Relaxed surfaces of NiGeO3 (R-3)

Miller indices refer to the conventional cell with roughly a = 4.9 Å, c = 13.6 Å. A slab's termination, or an adsorbate's site, needn't be the most stable one. Unless it was free, the lattice is the bulk crystal's, which may come from another functional.

A (0001) slab (8 Ge, 8 Ni and 24 O atoms), relaxed in r2SCAN:
40
Lattice="4.924 0 0 -2.462 4.2643 0 0 0 31.6542" pbc="T T F"
Ni 0 0 7.429
O 3.122 0.032 7.918
O 0.929 1.544 7.918
O 3.335 2.688 7.918
Ge 0 2.843 8.86
Ge 2.462 1.421 9.06
O -0.845 1.576 10.03
O 1.519 2.745 10.03
O -0.674 4.208 10.03
Ni 0 0 10.966
Ni 0 2.843 11.567
O 3.426 0.085 12.49
O 0.822 1.255 12.49
O 3.137 2.925 12.49
Ge 2.462 1.421 13.355
Ge 0 0 13.735
O 1.638 0.168 14.602
O 3.959 1.335 14.602
O 1.789 2.762 14.602
Ni 0 2.843 15.535
Ni 2.462 1.421 16.119
O 0.673 1.503 17.052
O -1.497 2.93 17.052
O 0.824 4.096 17.052
Ge 0 0 17.919
Ge 0 2.843 18.299
O -0.675 1.339 19.164
O 1.64 3.01 19.164
O -0.964 4.18 19.164
Ni 2.462 1.421 20.087
Ni 0 0 20.688
O 3.136 0.057 21.624
O 0.943 1.52 21.624
O 3.307 2.688 21.624
Ge 0 2.843 22.594
Ge 2.462 1.421 22.795
O -0.873 1.577 23.736
O 1.533 2.72 23.736
O -0.66 4.232 23.736
Ni 0 0 24.225

A (10-17) slab (24 Ge, 24 Ni and 72 O atoms), relaxed in r2SCAN:
120
Lattice="4.924 0 0 0 21.8948 0 0 0 27.0919" pbc="T T F"
O 1.456 16.743 7.122
O 4.07 17.808 7.49
Ni 4.902 19.483 7.696
Ge 0.111 16.22 8.212
O 1.803 19.378 8.155
O 0.578 14.457 8.324
Ge 2.458 17.639 8.316
O 1.455 9.801 8.823
O 4.034 20.768 8.784
O 3.32 16.005 8.962
O 4.091 10.919 9.236
Ni 4.886 12.719 9.155
Ni 2.329 14.339 9.206
O 1.62 21.854 9.249
Ni 2.466 1.618 9.454
O 0.978 17.122 9.567
Ge 2.487 20.202 9.751
O 4.282 1.46 9.904
Ge 0.117 9.28 9.926
O 1.795 12.453 9.884
Ge 2.478 10.677 10.008
O 3.164 18.456 10.022
O 0.595 7.507 10.072
Ge 0.023 21.631 10.165
O 1.555 2.877 10.515
O 3.324 9.037 10.644
O 3.947 13.736 10.553
O 0.877 19.996 10.737
Ni 4.891 5.775 10.926
Ni 2.483 16.649 10.88
Ni 0.009 18.201 10.924
O 4.082 3.978 11.021
Ni 2.333 7.367 10.973
O 1.654 14.795 11.06
O 3.431 21.058 11.2
O 0.989 10.154 11.283
Ge 0.013 2.308 11.504
Ge 2.47 13.115 11.647
O 1.789 5.458 11.661
O 0.695 0.535 11.796
O 3.14 11.415 11.785
O 4.259 16.323 11.758
Ge 2.484 3.693 11.894
Ge 4.922 14.596 11.902
O 3.92 6.753 12.31
O 1.516 17.633 12.347
O 3.32 2.042 12.453
O 0.829 12.943 12.489
Ni 2.453 9.639 12.627
Ni 2.484 0.202 12.674
Ni 4.912 11.14 12.686
Ni 0.012 20.556 12.651
O 1.629 7.795 12.824
O 0.963 3.116 12.938
O 4.129 18.701 12.853
O 3.431 13.989 12.986
Ge 2.442 6.115 13.425
Ge 0.027 17.028 13.42
O 4.232 9.313 13.508
O 1.81 20.208 13.514
O 3.114 4.406 13.578
O 0.692 15.301 13.584
Ge 4.897 7.586 13.672
Ge 2.482 18.499 13.667
O 1.493 10.625 14.106
O 0.795 5.913 14.239
O 3.96 21.498 14.154
O 3.295 16.819 14.268
Ni 2.44 2.518 14.418
Ni 4.912 4.058 14.441
Ni 0.012 13.474 14.406
Ni 2.471 14.975 14.465
O 1.604 0.677 14.638
O 4.095 11.672 14.603
O 3.408 6.981 14.745
O 1.004 17.861 14.782
Ge 0.002 10.018 15.189
Ge 2.44 20.921 15.198
O 4.229 2.184 15.296
O 0.665 8.291 15.334
O 1.784 13.199 15.307
Ge 2.454 11.499 15.445
O 3.135 19.156 15.431
Ge 4.911 0.411 15.588
O 3.935 14.46 15.809
O 1.493 3.556 15.891
O 3.27 9.819 16.031
Ni 2.591 17.248 16.119
O 0.842 20.636 16.07
Ni 4.915 6.413 16.168
Ni 2.441 7.965 16.212
Ni 0.033 18.839 16.166
O 4.047 4.618 16.355
O 1.6 15.577 16.448
O 0.977 10.878 16.539
O 3.369 21.737 16.577
Ge 4.901 2.983 16.927
O 4.329 17.107 17.02
O 1.76 6.159 17.07
Ge 2.446 13.937 17.084
O 0.642 1.259 17.188
O 3.129 12.161 17.208
Ge 4.807 15.334 17.166
Ge 2.437 4.412 17.341
O 3.946 7.492 17.525
Ni 2.458 1.101 17.638
O 3.304 2.76 17.843
Ni 2.595 10.275 17.886
Ni 0.038 11.896 17.937
O 0.833 13.695 17.856
O 1.604 8.609 18.13
O 0.89 3.847 18.308
O 3.469 14.813 18.269
Ge 2.466 6.975 18.776
O 4.346 10.158 18.768
O 3.121 5.236 18.937
Ge 4.813 8.395 18.88
Ni 0.022 5.131 19.396
O 0.854 6.806 19.601
O 3.468 7.871 19.969

A (10-14) slab (16 Ge, 16 Ni and 48 O atoms), relaxed in r2SCAN:
80
Lattice="4.924 0 0 0 14.5837 0 0 0 24.4186" pbc="T T F"
O 1.471 1.425 7.04
O 1.471 8.716 7.04
O 4.114 2.431 7.716
O 0.605 6.169 7.689
O 4.114 9.723 7.716
O 0.605 13.461 7.689
Ge 0.14 0.636 7.979
Ge 0.14 7.927 7.979
Ni 4.908 4.219 8.058
Ni 4.908 11.511 8.058
Ge 2.502 1.997 8.393
Ge 2.502 9.289 8.393
Ni 2.347 5.815 8.505
Ni 2.347 13.107 8.505
O 3.34 0.239 8.609
O 3.34 7.531 8.609
O 1.811 3.769 8.695
O 1.811 11.061 8.695
O 1.004 1.16 9.51
O 1.004 8.452 9.51
O 3.946 4.864 9.645
O 3.946 12.156 9.645
O 3.146 2.278 10.291
O 3.146 9.57 10.291
O 1.654 5.756 10.408
O 1.654 13.048 10.408
Ge 2.469 3.967 10.551
Ge 2.469 11.259 10.551
Ni 2.468 0.318 10.667
Ni 2.468 7.61 10.667
Ni 4.918 1.767 11.102
Ni 4.918 9.059 11.102
Ge 4.92 5.341 11.173
Ge 4.92 12.633 11.173
O 0.826 3.588 11.326
O 0.826 10.88 11.326
O 4.247 7.054 11.444
O 4.247 14.346 11.444
O 3.429 4.475 12.068
O 3.429 11.767 12.068
O 1.495 0.891 12.351
O 1.495 8.183 12.351
O 0.677 5.604 12.975
O 0.677 12.896 12.975
O 4.098 1.778 13.093
O 4.098 9.07 13.093
Ge 0.004 0.025 13.246
Ge 0.004 7.317 13.246
Ni 0.006 3.599 13.316
Ni 0.006 10.891 13.316
Ni 2.456 5.048 13.752
Ni 2.456 12.34 13.752
Ge 2.455 1.399 13.867
Ge 2.455 8.691 13.867
O 3.27 6.902 14.01
O 3.27 14.194 14.01
O 1.778 3.088 14.128
O 1.778 10.38 14.128
O 0.978 0.502 14.773
O 0.978 7.794 14.773
O 3.92 4.206 14.909
O 3.92 11.498 14.909
O 3.113 1.597 15.724
O 3.113 8.889 15.723
O 1.584 5.127 15.81
O 1.584 12.419 15.81
Ni 2.577 6.843 15.913
Ni 2.577 14.135 15.913
Ge 2.422 3.369 16.026
Ge 2.422 10.661 16.026
Ni 0.016 1.147 16.36
Ge 4.784 4.731 16.44
Ni 0.016 8.439 16.36
Ge 4.784 12.022 16.44
O 0.81 2.936 16.702
O 4.319 6.489 16.73
O 0.81 10.227 16.702
O 4.319 13.781 16.73
O 3.453 3.942 17.378
O 3.453 11.233 17.378
